Relaxed structures from a DFT study of the gas-phase oxidative addition Ni(CO)3 + H2 → NiH2(CO)3

They can include metastable forms and fragments. Learned potentials proposed many of the starting structures.

A free molecule (3 C, 2 H, 1 Ni and 3 O atoms, singlet), relaxed in ωB97X-D3(BJ):
9
pbc="F F F"
Ni 0 0.002 -0.001
C 1.381 1.187 0.086
O 2.243 1.921 0.142
C 0.31 -1.773 0.259
O 0.5 -2.879 0.422
C -1.69 0.587 -0.345
O -2.743 0.95 -0.559
H 0.236 -0.168 -1.458
H -0.238 0.172 1.455

An intermediate (3 C, 2 H, 1 Ni and 3 O atoms, singlet), relaxed in ωB97X-D3(BJ):
9
pbc="F F F"
Ni 0.067 0.05 -0.022
C -0.019 -1.324 -1.227
O -0.125 -2.198 -1.947
C 0.398 -0.508 1.682
O 0.549 -0.879 2.748
C -1.389 1.133 -0.105
O -2.332 1.77 -0.139
H 1.181 1.267 -0.636
H 1.671 0.689 -0.355

An intermediate (3 C, 2 H, 1 Ni and 3 O atoms, singlet), relaxed in ωB97X-V:
9
pbc="F F F"
Ni 0.087 0.064 -0.028
C -0.012 -1.318 -1.228
O -0.119 -2.191 -1.95
C 0.404 -0.503 1.678
O 0.554 -0.872 2.744
C -1.383 1.131 -0.105
O -2.328 1.766 -0.137
H 1.151 1.254 -0.628
H 1.647 0.668 -0.346
